Relaxed structures from a DFT study of an adlayer of iPr-amd on Ni-terminated δ-Ni2Si(100) (axes b < a < c)

They can include metastable forms and reference structures, such as a clean host or a free molecule. Learned potentials proposed many of the starting structures, and made any amorphous part.

A slab (C8H17N2Ni72Si36), relaxed in rev-vdW-DF2 with the first 48 atoms held:
135
Lattice="13.1821 0 0 -5.6624 11.904 0 0 0 27.5" pbc="T T F"
Ni -0.02 1.707 6
Ni 10.021 3.691 6
Ni 6.881 5.675 6
Ni 3.74 7.659 6
Ni 0.599 9.643 6
Ni -2.542 11.627 6
Ni 4.464 1.849 6.646
Ni 1.323 3.833 6.646
Ni -1.818 5.817 6.646
Ni 8.223 7.801 6.646
Ni 5.083 9.785 6.646
Ni 1.942 11.769 6.646
Si 8.826 1.8 6.872
Si 5.686 3.784 6.872
Si 2.545 5.768 6.872
Si -0.596 7.752 6.872
Si -3.737 9.736 6.872
Si 6.305 11.72 6.872
Si 2.235 1.8 7.232
Si -0.905 3.784 7.232
Si 9.136 5.768 7.232
Si 5.995 7.752 7.232
Si 2.854 9.736 7.232
Si -0.286 11.72 7.232
Ni 11.055 1.849 7.459
Ni 7.914 3.833 7.459
Ni 4.773 5.817 7.459
Ni 1.632 7.801 7.459
Ni -1.508 9.785 7.459
Ni -4.649 11.769 7.459
Ni 6.571 1.707 8.104
Ni 3.43 3.691 8.104
Ni 0.289 5.675 8.104
Ni -2.851 7.659 8.104
Ni 7.19 9.643 8.104
Ni 4.049 11.627 8.104
Ni 3.47 0.277 8.508
Ni 0.33 2.261 8.508
Ni 10.371 4.245 8.508
Ni 7.23 6.229 8.508
Ni 4.09 8.213 8.508
Ni 0.949 10.197 8.508
Ni 12.169 0.135 9.154
Ni 9.028 2.119 9.154
Ni 5.887 4.103 9.154
Ni 2.747 6.087 9.154
Ni -0.394 8.071 9.154
Ni -3.535 10.055 9.154
Si 4.671 2.166 9.322
Si -1.618 6.136 9.347
Si 7.811 0.188 9.356
Si 1.525 4.167 9.357
Si 8.425 8.123 9.362
Si 5.287 10.103 9.356
Si 1.183 0.144 9.791
Si 11.234 2.126 9.791
Si 8.09 4.117 9.786
Si 4.929 6.083 9.799
Si 1.812 8.071 9.774
Si -1.333 10.067 9.782
Ni 5.563 0.1 9.915
Ni 2.416 2.095 9.88
Ni -0.724 4.07 9.921
Ni 9.316 6.056 9.934
Ni 6.177 8.032 9.925
Ni 3.034 10.028 9.919
Ni 10.036 0.235 10.537
Ni 6.9 2.217 10.532
Ni -2.53 8.176 10.532
Ni 7.513 10.15 10.536
Ni 3.755 4.153 10.584
Ni 0.59 6.173 10.563
Ni 10.052 3.735 11.035
Ni 3.795 7.739 11.024
Ni 0.62 9.684 11.044
Ni -2.514 11.682 11.03
Ni 0.024 1.782 11.059
Ni 6.876 5.713 11.056
Ni 4.449 1.82 11.538
Ni 1.322 3.856 11.583
Ni -1.831 5.774 11.574
Ni 8.201 7.764 11.594
Ni 5.073 9.769 11.586
Ni 1.919 11.747 11.588
Ni 1.647 7.741 12.132
Si 2.228 1.791 12.169
Ni 11.03 1.81 12.209
Si 5.636 3.732 12.213
Ni 7.897 3.793 12.202
Ni 4.683 5.804 12.222
Si -0.648 7.689 12.191
Si 2.845 9.725 12.237
Ni -1.548 9.763 12.207
Ni -4.671 11.732 12.202
Si -0.308 11.703 12.245
Si 8.767 1.71 12.323
Si -0.921 3.76 12.255
Si 9.124 5.741 12.262
Si 5.971 7.725 12.258
Si -3.801 9.64 12.32
Si 6.255 11.639 12.323
Si 2.452 5.619 12.639
Ni 6.516 1.679 12.891
Ni -2.864 7.601 12.897
Ni 7.154 9.591 12.91
Ni 4.018 11.579 12.913
Ni 3.446 3.58 13.012
Ni 0.161 5.649 13.007
H 1.946 7.704 14.223
N 1.721 5.665 14.396
H 2.921 0.777 14.633
N 2.824 3.649 14.846
H 5.097 2.042 14.889
C 1.877 7.001 15.089
C 1.94 4.541 15.211
H 4.038 6.787 15.167
H 1.428 1.363 15.408
H -0.26 7.286 15.39
C 2.515 1.25 15.54
C 4.723 2.446 15.848
C 3.202 2.587 15.817
C 3.208 7.084 15.828
C 0.688 7.484 15.915
H 5.212 3.415 16.023
H 0.775 8.573 16.047
H 3.385 8.118 16.158
H 0.146 4.937 16.301
H 2.693 0.563 16.381
C 1.092 4.407 16.453
H 5.014 1.75 16.649
H 0.861 3.355 16.657
H 3.227 6.439 16.721
H 2.899 2.931 16.818
H 0.648 7.031 16.915
H 1.584 4.826 17.346

A slab (C8H17N2Ni72Si36), relaxed in rev-vdW-DF2 with the first 48 atoms held:
135
Lattice="13.1821 0 0 -5.6624 11.904 0 0 0 27.5" pbc="T T F"
Ni -0.02 1.707 6
Ni 10.021 3.691 6
Ni 6.881 5.675 6
Ni 3.74 7.659 6
Ni 0.599 9.643 6
Ni -2.542 11.627 6
Ni 4.464 1.849 6.646
Ni 1.323 3.833 6.646
Ni -1.818 5.817 6.646
Ni 8.223 7.801 6.646
Ni 5.083 9.785 6.646
Ni 1.942 11.769 6.646
Si 8.826 1.8 6.872
Si 5.686 3.784 6.872
Si 2.545 5.768 6.872
Si -0.596 7.752 6.872
Si -3.737 9.736 6.872
Si 6.305 11.72 6.872
Si 2.235 1.8 7.232
Si -0.905 3.784 7.232
Si 9.136 5.768 7.232
Si 5.995 7.752 7.232
Si 2.854 9.736 7.232
Si -0.286 11.72 7.232
Ni 11.055 1.849 7.459
Ni 7.914 3.833 7.459
Ni 4.773 5.817 7.459
Ni 1.632 7.801 7.459
Ni -1.508 9.785 7.459
Ni -4.649 11.769 7.459
Ni 6.571 1.707 8.104
Ni 3.43 3.691 8.104
Ni 0.289 5.675 8.104
Ni -2.851 7.659 8.104
Ni 7.19 9.643 8.104
Ni 4.049 11.627 8.104
Ni 3.47 0.277 8.508
Ni 0.33 2.261 8.508
Ni 10.371 4.245 8.508
Ni 7.23 6.229 8.508
Ni 4.09 8.213 8.508
Ni 0.949 10.197 8.508
Ni 12.169 0.135 9.154
Ni 9.028 2.119 9.154
Ni 5.887 4.103 9.154
Ni 2.747 6.087 9.154
Ni -0.394 8.071 9.154
Ni -3.535 10.055 9.154
Si 4.672 2.166 9.323
Si -1.618 6.136 9.346
Si 7.811 0.188 9.355
Si 1.525 4.167 9.357
Si 8.424 8.123 9.362
Si 5.287 10.103 9.356
Si 1.183 0.144 9.791
Si 11.234 2.125 9.791
Si 8.089 4.117 9.787
Si 4.928 6.082 9.8
Si 1.812 8.071 9.774
Si -1.333 10.067 9.782
Ni 5.563 0.1 9.915
Ni 2.416 2.096 9.879
Ni -0.724 4.07 9.921
Ni 9.316 6.056 9.933
Ni 6.177 8.031 9.925
Ni 3.034 10.028 9.918
Ni 10.037 0.234 10.537
Ni 6.899 2.217 10.532
Ni -2.53 8.176 10.532
Ni 7.513 10.149 10.536
Ni 3.755 4.153 10.587
Ni 0.59 6.173 10.562
Ni 10.05 3.734 11.036
Ni 3.795 7.738 11.024
Ni 0.62 9.684 11.044
Ni -2.514 11.682 11.029
Ni 0.024 1.781 11.06
Ni 6.874 5.712 11.057
Ni 4.449 1.82 11.54
Ni 1.32 3.856 11.582
Ni -1.832 5.774 11.573
Ni 8.2 7.762 11.594
Ni 5.073 9.769 11.586
Ni 1.919 11.747 11.588
Ni 1.647 7.74 12.131
Si 2.227 1.79 12.166
Ni 11.03 1.81 12.209
Si 5.633 3.731 12.223
Ni 7.895 3.793 12.203
Ni 4.682 5.802 12.224
Si -0.648 7.69 12.189
Si 2.844 9.725 12.237
Ni -1.549 9.764 12.206
Ni -4.672 11.73 12.201
Si -0.308 11.702 12.244
Si 8.768 1.711 12.322
Si -0.922 3.761 12.255
Si 9.123 5.74 12.262
Si 5.97 7.724 12.257
Si -3.802 9.638 12.32
Si 6.254 11.638 12.323
Si 2.451 5.618 12.638
Ni 6.517 1.677 12.891
Ni -2.865 7.6 12.896
Ni 7.154 9.591 12.91
Ni 4.018 11.579 12.913
Ni 3.439 3.576 13.018
Ni 0.159 5.652 13.005
H 1.961 7.704 14.223
N 1.715 5.668 14.393
H 2.787 0.76 14.636
N 2.792 3.639 14.846
H 5.005 1.95 14.88
C 1.882 7.001 15.087
C 1.915 4.539 15.206
H 4.041 6.763 15.173
H 1.315 1.408 15.4
H -0.253 7.309 15.383
C 2.396 1.253 15.539
C 4.65 2.362 15.841
C 3.135 2.562 15.814
C 3.211 7.068 15.832
C 0.695 7.495 15.911
H 5.175 3.311 16.023
H 0.794 8.584 16.044
H 3.398 8.1 16.164
H 0.119 4.958 16.286
H 2.542 0.561 16.382
C 1.056 4.414 16.441
H 4.913 1.651 16.638
H 0.808 3.365 16.641
H 3.219 6.421 16.724
H 2.848 2.917 16.817
H 0.647 7.043 16.91
H 1.549 4.822 17.338

A slab (C8H17N2Ni72Si36), relaxed in rev-vdW-DF2 with the first 48 atoms held:
135
Lattice="13.1821 0 0 -5.6624 11.904 0 0 0 27.5" pbc="T T F"
Ni -0.02 1.707 6
Ni 10.021 3.691 6
Ni 6.881 5.675 6
Ni 3.74 7.659 6
Ni 0.599 9.643 6
Ni -2.542 11.627 6
Ni 4.464 1.849 6.646
Ni 1.323 3.833 6.646
Ni -1.818 5.817 6.646
Ni 8.223 7.801 6.646
Ni 5.083 9.785 6.646
Ni 1.942 11.769 6.646
Si 8.826 1.8 6.872
Si 5.686 3.784 6.872
Si 2.545 5.768 6.872
Si -0.596 7.752 6.872
Si -3.737 9.736 6.872
Si 6.305 11.72 6.872
Si 2.235 1.8 7.232
Si -0.905 3.784 7.232
Si 9.136 5.768 7.232
Si 5.995 7.752 7.232
Si 2.854 9.736 7.232
Si -0.286 11.72 7.232
Ni 11.055 1.849 7.459
Ni 7.914 3.833 7.459
Ni 4.773 5.817 7.459
Ni 1.632 7.801 7.459
Ni -1.508 9.785 7.459
Ni -4.649 11.769 7.459
Ni 6.571 1.707 8.104
Ni 3.43 3.691 8.104
Ni 0.289 5.675 8.104
Ni -2.851 7.659 8.104
Ni 7.19 9.643 8.104
Ni 4.049 11.627 8.104
Ni 3.47 0.277 8.508
Ni 0.33 2.261 8.508
Ni 10.371 4.245 8.508
Ni 7.23 6.229 8.508
Ni 4.09 8.213 8.508
Ni 0.949 10.197 8.508
Ni 12.169 0.135 9.154
Ni 9.028 2.119 9.154
Ni 5.887 4.103 9.154
Ni 2.747 6.087 9.154
Ni -0.394 8.071 9.154
Ni -3.535 10.055 9.154
Si 7.808 0.181 9.341
Si 4.662 2.169 9.34
Si 1.523 4.154 9.356
Si -1.629 6.134 9.378
Si 8.428 8.108 9.373
Si 5.287 10.104 9.356
Si 1.183 0.153 9.777
Si 11.23 2.136 9.789
Si 8.1 4.129 9.759
Si 4.957 6.099 9.79
Si 1.818 8.077 9.778
Si -1.328 10.07 9.773
Ni 5.557 0.104 9.919
Ni 2.416 2.095 9.923
Ni -0.724 4.078 9.927
Ni 6.181 8.042 9.927
Ni 3.043 10.025 9.922
Ni 9.311 6.047 9.995
Ni 10.042 0.239 10.533
Ni 6.893 2.215 10.506
Ni 3.755 4.212 10.533
Ni 0.601 6.186 10.532
Ni 7.518 10.145 10.533
Ni -2.533 8.16 10.564
Ni 0.012 1.777 11.03
Ni 3.785 7.718 11.032
Ni 0.649 9.684 11.022
Ni -2.526 11.691 11.024
Ni 10.069 3.749 11.062
Ni 6.915 5.742 11.068
Ni 4.438 1.822 11.569
Ni 1.305 3.816 11.592
Ni -1.895 5.794 11.631
Ni 8.232 7.731 11.623
Ni 5.073 9.761 11.592
Ni 1.923 11.729 11.57
Ni 7.9 3.804 12.1
Si -0.626 7.68 12.15
Si -3.782 9.688 12.144
Si 8.789 1.708 12.182
Ni 11.05 1.812 12.214
Si 5.625 3.715 12.189
Ni 4.74 5.798 12.214
Ni 1.632 7.76 12.193
Ni -1.497 9.8 12.165
Si -0.286 11.727 12.248
Ni -4.69 11.757 12.191
Si 2.218 1.787 12.257
Si -0.927 3.781 12.259
Si 2.489 5.676 12.341
Si 6.002 7.731 12.26
Si 2.849 9.712 12.257
Si 6.242 11.63 12.34
Si 9.141 5.791 12.608
Ni 6.552 1.677 12.853
Ni 3.413 3.64 12.9
Ni 0.249 5.649 12.891
Ni -2.801 7.758 12.948
Ni 7.184 9.598 12.889
Ni 4.007 11.587 12.901
H 8.061 3.841 13.981
N 9.011 5.587 14.452
H -1.184 9.74 14.464
N -2.981 7.547 14.831
C 8.324 4.367 14.938
H -3.644 10.253 14.941
H 10.138 3.188 15.035
H 6.374 5.315 14.975
H -0.401 8.341 15.244
C 9.54 6.507 15.308
C -1.138 9.144 15.396
C 9.235 3.363 15.641
H 6.402 3.655 15.605
C 6.958 4.606 15.583
H 8.707 2.401 15.736
C -2.508 8.591 15.771
C -3.544 9.713 15.896
H 8.646 9.32 16.166
H -0.779 9.809 16.196
H 9.55 3.673 16.647
H 7 4.988 16.612
H -3.234 10.437 16.665
C 9.372 6.34 16.802
H -2.382 8.131 16.762
H 8.776 5.471 17.061
H 8.885 7.225 17.235
H -2.827 6.228 17.283

A slab (C8H17N2Ni72Si36), relaxed in rev-vdW-DF2 with the first 48 atoms held:
135
Lattice="13.1821 0 0 -5.6624 11.904 0 0 0 27.5" pbc="T T F"
Ni -0.02 1.707 6
Ni 10.021 3.691 6
Ni 6.881 5.675 6
Ni 3.74 7.659 6
Ni 0.599 9.643 6
Ni -2.542 11.627 6
Ni 4.464 1.849 6.646
Ni 1.323 3.833 6.646
Ni -1.818 5.817 6.646
Ni 8.223 7.801 6.646
Ni 5.083 9.785 6.646
Ni 1.942 11.769 6.646
Si 8.826 1.8 6.872
Si 5.686 3.784 6.872
Si 2.545 5.768 6.872
Si -0.596 7.752 6.872
Si -3.737 9.736 6.872
Si 6.305 11.72 6.872
Si 2.235 1.8 7.232
Si -0.905 3.784 7.232
Si 9.136 5.768 7.232
Si 5.995 7.752 7.232
Si 2.854 9.736 7.232
Si -0.286 11.72 7.232
Ni 11.055 1.849 7.459
Ni 7.914 3.833 7.459
Ni 4.773 5.817 7.459
Ni 1.632 7.801 7.459
Ni -1.508 9.785 7.459
Ni -4.649 11.769 7.459
Ni 6.571 1.707 8.104
Ni 3.43 3.691 8.104
Ni 0.289 5.675 8.104
Ni -2.851 7.659 8.104
Ni 7.19 9.643 8.104
Ni 4.049 11.627 8.104
Ni 3.47 0.277 8.508
Ni 0.33 2.261 8.508
Ni 10.371 4.245 8.508
Ni 7.23 6.229 8.508
Ni 4.09 8.213 8.508
Ni 0.949 10.197 8.508
Ni 12.169 0.135 9.154
Ni 9.028 2.119 9.154
Ni 5.887 4.103 9.154
Ni 2.747 6.087 9.154
Ni -0.394 8.071 9.154
Ni -3.535 10.055 9.154
Si 7.806 0.181 9.344
Si 4.663 2.168 9.345
Si 1.524 4.155 9.356
Si -1.628 6.134 9.378
Si 8.427 8.107 9.364
Si 5.286 10.104 9.356
Si 1.182 0.154 9.778
Si 11.229 2.136 9.79
Si 8.099 4.127 9.762
Si 4.958 6.097 9.792
Si 1.817 8.075 9.781
Si -1.325 10.073 9.765
Ni 5.556 0.102 9.929
Ni 2.417 2.095 9.923
Ni -0.723 4.077 9.924
Ni 6.18 8.041 9.926
Ni 3.042 10.024 9.922
Ni 9.311 6.047 9.997
Ni 10.041 0.238 10.534
Ni 6.891 2.213 10.508
Ni 3.757 4.21 10.535
Ni 0.599 6.188 10.535
Ni -2.532 8.157 10.547
Ni 7.517 10.148 10.531
Ni 0.011 1.778 11.029
Ni 3.785 7.715 11.032
Ni 0.65 9.678 11.026
Ni -2.53 11.693 11.027
Ni 10.068 3.751 11.065
Ni 6.917 5.736 11.073
Ni 4.441 1.818 11.575
Ni 1.308 3.816 11.591
Ni -1.886 5.792 11.627
Ni 8.223 7.738 11.607
Ni 5.074 9.761 11.592
Ni 1.918 11.724 11.572
Ni 7.897 3.793 12.108
Si -3.788 9.699 12.124
Ni -1.505 9.79 12.142
Si 8.787 1.701 12.182
Ni 11.048 1.81 12.215
Si 5.625 3.711 12.209
Ni 4.742 5.794 12.217
Si -0.622 7.683 12.191
Ni 1.635 7.756 12.199
Ni -4.695 11.762 12.198
Si 2.22 1.787 12.256
Si -0.923 3.777 12.253
Si 2.491 5.673 12.342
Si 5.997 7.731 12.259
Si 2.85 9.709 12.256
Si 6.239 11.629 12.347
Si -0.293 11.715 12.267
Si 9.125 5.779 12.599
Ni 6.551 1.668 12.859
Ni 3.413 3.638 12.905
Ni 0.253 5.644 12.896
Ni -2.824 7.733 12.896
Ni 7.186 9.598 12.89
Ni 4.005 11.585 12.903
H 8.105 3.818 14.005
N 8.975 5.612 14.442
H -2.137 9.403 14.71
N -3.076 7.596 14.756
H 10.273 3.274 14.917
C 8.391 4.35 14.952
H 6.416 5.221 15.212
C 9.439 6.59 15.276
C -2.54 8.758 15.512
H -4.44 9.806 15.511
C 9.415 3.415 15.592
H 6.541 3.506 15.655
C 7.063 4.476 15.7
H 8.955 2.428 15.76
H -0.592 7.842 15.767
C -3.607 9.608 16.206
C -1.324 8.399 16.372
H -3.168 10.579 16.482
H 9.797 3.775 16.559
C 9.11 6.53 16.746
H -0.842 9.323 16.722
H 7.175 4.74 16.759
H 8.082 6.891 16.902
H 9.168 5.512 17.137
H -4.015 9.154 17.119
H -3.399 7.157 17.33
H -1.568 7.794 17.257

A slab (C8H17N2Ni72Si36), relaxed in rev-vdW-DF2 with the first 48 atoms held:
135
Lattice="13.1821 0 0 -5.6624 11.904 0 0 0 27.5" pbc="T T F"
Ni -0.02 1.707 6
Ni 10.021 3.691 6
Ni 6.881 5.675 6
Ni 3.74 7.659 6
Ni 0.599 9.643 6
Ni -2.542 11.627 6
Ni 4.464 1.849 6.646
Ni 1.323 3.833 6.646
Ni -1.818 5.817 6.646
Ni 8.223 7.801 6.646
Ni 5.083 9.785 6.646
Ni 1.942 11.769 6.646
Si 8.826 1.8 6.872
Si 5.686 3.784 6.872
Si 2.545 5.768 6.872
Si -0.596 7.752 6.872
Si -3.737 9.736 6.872
Si 6.305 11.72 6.872
Si 2.235 1.8 7.232
Si -0.905 3.784 7.232
Si 9.136 5.768 7.232
Si 5.995 7.752 7.232
Si 2.854 9.736 7.232
Si -0.286 11.72 7.232
Ni 11.055 1.849 7.459
Ni 7.914 3.833 7.459
Ni 4.773 5.817 7.459
Ni 1.632 7.801 7.459
Ni -1.508 9.785 7.459
Ni -4.649 11.769 7.459
Ni 6.571 1.707 8.104
Ni 3.43 3.691 8.104
Ni 0.289 5.675 8.104
Ni -2.851 7.659 8.104
Ni 7.19 9.643 8.104
Ni 4.049 11.627 8.104
Ni 3.47 0.277 8.508
Ni 0.33 2.261 8.508
Ni 10.371 4.245 8.508
Ni 7.23 6.229 8.508
Ni 4.09 8.213 8.508
Ni 0.949 10.197 8.508
Ni 12.169 0.135 9.154
Ni 9.028 2.119 9.154
Ni 5.887 4.103 9.154
Ni 2.747 6.087 9.154
Ni -0.394 8.071 9.154
Ni -3.535 10.055 9.154
Si 1.534 4.149 9.341
Si -1.624 6.129 9.272
Si 8.419 8.121 9.334
Si 7.809 0.189 9.362
Si 4.669 2.17 9.361
Si 5.282 10.108 9.362
Si 1.189 0.148 9.782
Si 11.231 2.124 9.791
Si 8.086 4.114 9.791
Si 4.949 6.097 9.789
Si 1.815 8.079 9.782
Si -1.331 10.073 9.778
Ni 5.563 0.109 9.931
Ni 2.42 2.089 9.923
Ni -0.717 4.072 9.876
Ni 9.311 6.056 9.898
Ni 6.179 8.042 9.92
Ni 3.037 10.028 9.931
Ni 10.041 0.236 10.541
Ni 6.897 2.229 10.543
Ni 3.752 4.202 10.538
Ni 7.509 10.154 10.537
Ni 0.617 6.16 10.58
Ni -2.543 8.162 10.57
Ni 0.015 1.753 11.043
Ni 3.777 7.722 11.034
Ni 0.641 9.701 11.037
Ni -2.507 11.688 11.032
Ni 10.043 3.729 11.05
Ni 6.899 5.727 11.055
Ni -1.842 5.791 11.472
Ni 4.447 1.836 11.594
Ni 1.268 3.825 11.577
Ni 8.253 7.741 11.57
Ni 5.079 9.761 11.599
Ni 1.935 11.761 11.595
Si -0.617 7.71 12.035
Si -3.765 9.633 12.146
Si 2.212 1.792 12.248
Ni 11.039 1.808 12.216
Si -0.947 3.778 12.173
Ni 7.889 3.811 12.221
Si 2.441 5.683 12.24
Si 9.158 5.742 12.233
Ni 4.722 5.796 12.211
Si 6.005 7.722 12.241
Ni 1.633 7.784 12.209
Ni -1.512 9.782 12.198
Ni -4.66 11.728 12.202
Si 8.781 1.73 12.322
Si 5.626 3.719 12.32
Si 2.852 9.733 12.263
Si 6.264 11.632 12.339
Si -0.286 11.723 12.263
Ni 6.545 1.681 12.916
Ni 3.376 3.663 12.894
Ni 7.203 9.577 12.887
Ni 4.029 11.59 12.917
Ni 0.107 5.713 13.012
Ni -2.715 7.561 13.02
H 0.394 3.103 14.517
H 8.336 8.558 14.596
H -2.872 10.21 14.704
N -0.396 5.859 14.846
H 2.269 4.745 14.886
N -2.195 7.442 14.879
H -1.182 3.336 15.328
C -0.093 3.449 15.44
C -1.152 6.809 15.445
H 8.408 7.047 15.531
C 8.674 8.115 15.553
C -2.615 9.792 15.69
C 0.281 4.897 15.769
C 1.799 5.073 15.832
C -3.007 8.315 15.776
H -1.534 9.94 15.835
H 2.09 6.121 15.994
H 0.241 2.792 16.258
H 8.116 8.604 16.366
H -3.154 10.374 16.454
H 2.219 4.458 16.644
H -0.118 5.067 16.779
H -2.84 7.981 16.809
C -0.734 7.227 16.858
H 0.322 7.001 17.027
H -0.852 8.308 16.983
H -1.321 6.732 17.648

A slab (C16H34N4Ni72Si36), relaxed in rev-vdW-DF2 with the first 48 atoms held:
162
Lattice="13.1821 0 0 -5.6624 11.904 0 0 0 27.5" pbc="T T F"
Ni -0.02 1.707 6
Ni 10.021 3.691 6
Ni 6.881 5.675 6
Ni 3.74 7.659 6
Ni 0.599 9.643 6
Ni -2.542 11.627 6
Ni 4.464 1.849 6.646
Ni 1.323 3.833 6.646
Ni -1.818 5.817 6.646
Ni 8.223 7.801 6.646
Ni 5.083 9.785 6.646
Ni 1.942 11.769 6.646
Si 8.826 1.8 6.872
Si 5.686 3.784 6.872
Si 2.545 5.768 6.872
Si -0.596 7.752 6.872
Si -3.737 9.736 6.872
Si 6.305 11.72 6.872
Si 2.235 1.8 7.232
Si -0.905 3.784 7.232
Si 9.136 5.768 7.232
Si 5.995 7.752 7.232
Si 2.854 9.736 7.232
Si -0.286 11.72 7.232
Ni 11.055 1.849 7.459
Ni 7.914 3.833 7.459
Ni 4.773 5.817 7.459
Ni 1.632 7.801 7.459
Ni -1.508 9.785 7.459
Ni -4.649 11.769 7.459
Ni 6.571 1.707 8.104
Ni 3.43 3.691 8.104
Ni 0.289 5.675 8.104
Ni -2.851 7.659 8.104
Ni 7.19 9.643 8.104
Ni 4.049 11.627 8.104
Ni 3.47 0.277 8.508
Ni 0.33 2.261 8.508
Ni 10.371 4.245 8.508
Ni 7.23 6.229 8.508
Ni 4.09 8.213 8.508
Ni 0.949 10.197 8.508
Ni 12.169 0.135 9.154
Ni 9.028 2.119 9.154
Ni 5.887 4.103 9.154
Ni 2.747 6.087 9.154
Ni -0.394 8.071 9.154
Ni -3.535 10.055 9.154
Si 7.808 0.181 9.335
Si 4.671 2.168 9.329
Si 1.524 4.17 9.358
Si -1.629 6.134 9.37
Si 8.426 8.102 9.377
Si 5.284 10.099 9.358
Si 1.177 0.159 9.771
Si 11.237 2.138 9.789
Si 8.097 4.131 9.753
Si 4.93 6.08 9.803
Si 1.816 8.069 9.768
Si -1.327 10.068 9.766
Ni 5.559 0.099 9.914
Ni 2.422 2.105 9.876
Ni -0.723 4.082 9.915
Ni 6.177 8.029 9.925
Ni 3.04 10.025 9.919
Ni 9.315 6.04 10.004
Ni 10.047 0.238 10.526
Ni 6.888 2.205 10.501
Ni 7.503 10.138 10.535
Ni 3.759 4.16 10.6
Ni 0.573 6.178 10.565
Ni -2.527 8.154 10.567
Ni 0.043 1.825 11.036
Ni 3.807 7.738 11.027
Ni 0.638 9.688 11.026
Ni -2.517 11.712 11.01
Ni 10.078 3.768 11.064
Ni 6.862 5.728 11.065
Ni 4.459 1.835 11.557
Ni 1.33 3.883 11.588
Ni -1.85 5.818 11.628
Ni 8.216 7.678 11.624
Ni 5.091 9.771 11.604
Ni 1.925 11.735 11.563
Si -3.792 9.694 12.004
Si 8.8 1.718 12.145
Ni 7.889 3.808 12.075
Ni 1.652 7.753 12.115
Si 2.233 1.812 12.16
Ni 11.071 1.813 12.199
Si 5.624 3.737 12.235
Si -0.91 3.8 12.249
Ni 4.69 5.809 12.247
Si -0.645 7.72 12.188
Si 2.861 9.729 12.242
Ni -1.516 9.818 12.161
Si -0.279 11.734 12.246
Ni -4.687 11.774 12.165
Si 5.99 7.727 12.261
Si 6.248 11.629 12.355
Si 2.468 5.639 12.639
Si 9.208 5.717 12.574
Ni 6.572 1.692 12.855
Ni 7.219 9.594 12.902
Ni 4.01 11.604 12.901
Ni 0.185 5.693 13.013
Ni -2.873 7.782 12.962
Ni 3.422 3.582 13.053
H 9.382 3.454 13.984
H 2.056 7.752 14.202
N 9.236 5.429 14.424
N 1.745 5.732 14.407
H -2.498 10.367 14.493
H 8.194 9.948 14.605
H 2.093 0.816 14.665
H 4.526 1.549 14.789
N -3.366 7.641 14.811
N 2.694 3.644 14.867
C 9.261 4.028 14.918
H 7.085 4.019 15.108
C 1.957 7.065 15.076
H -1.776 4.074 15.221
C 1.883 4.607 15.226
H 4.105 6.762 15.155
H 7.857 2.431 15.315
C 9.373 6.481 15.271
H 0.818 1.787 15.423
H -0.167 7.411 15.385
H -1.383 9.366 15.45
C 7.956 3.507 15.543
C -2.371 9.844 15.455
C 1.837 1.396 15.566
C 8.312 9.452 15.603
C 10.508 3.709 15.744
H 7.509 8.714 15.733
C -3.475 8.819 15.698
C 4.291 1.985 15.773
C 2.859 2.509 15.814
H 10.601 2.615 15.848
C 3.29 7.101 15.816
C 0.79 7.617 15.892
H 5.01 2.794 15.969
H 0.905 8.71 15.965
H 3.511 8.132 16.132
H 8.183 10.252 16.35
H -2.389 10.599 16.256
H 1.828 0.702 16.421
H 0.167 5.203 16.36
H 4.421 1.206 16.539
C 1.044 4.562 16.482
H 7.918 3.607 16.639
H 0.688 3.546 16.69
C 8.984 6.323 16.725
H 3.282 6.465 16.716
H -3.341 8.475 16.737
H 2.7 2.905 16.831
H 10.483 4.143 16.756
H 8.612 5.324 16.937
H 0.751 7.22 16.917
H 8.187 7.034 16.986
H 1.606 4.908 17.366
H 9.838 6.524 17.389
